Relaxed surfaces of TmGaS3 (Ama2)

Miller indices refer to the conventional cell with roughly a = 3.8 Å, b = 22.4 Å, c = 6.3 Å. A slab's termination, or an adsorbate's site, needn't be the most stable one. Unless it was free, the lattice is the bulk crystal's, which may come from another functional.

A (010) slab (4 Ga, 12 S and 4 Tm atoms), relaxed in r2SCAN+rVV10:
20
Lattice="3.8172 0 0 0 6.2569 0 0 0 32.9329" pbc="T T F"
S 0.954 1.786 7.619
S 2.863 4.919 8.474
Ga 2.863 2.697 8.572
Tm 0.954 6.252 9.67
S 2.863 1.651 10.669
S 0.954 4.779 11.936
Tm 2.863 3.123 12.94
Ga 0.954 5.837 14.027
S 0.954 1.801 14.157
S 2.863 4.924 14.972
S 0.954 4.924 17.961
S 2.863 1.801 18.775
Ga 2.863 5.837 18.906
Tm 0.954 3.123 19.993
S 2.863 4.779 20.996
S 0.954 1.651 22.264
Tm 2.863 6.252 23.263
Ga 0.954 2.697 24.36
S 0.954 4.919 24.459
S 2.863 1.786 25.314
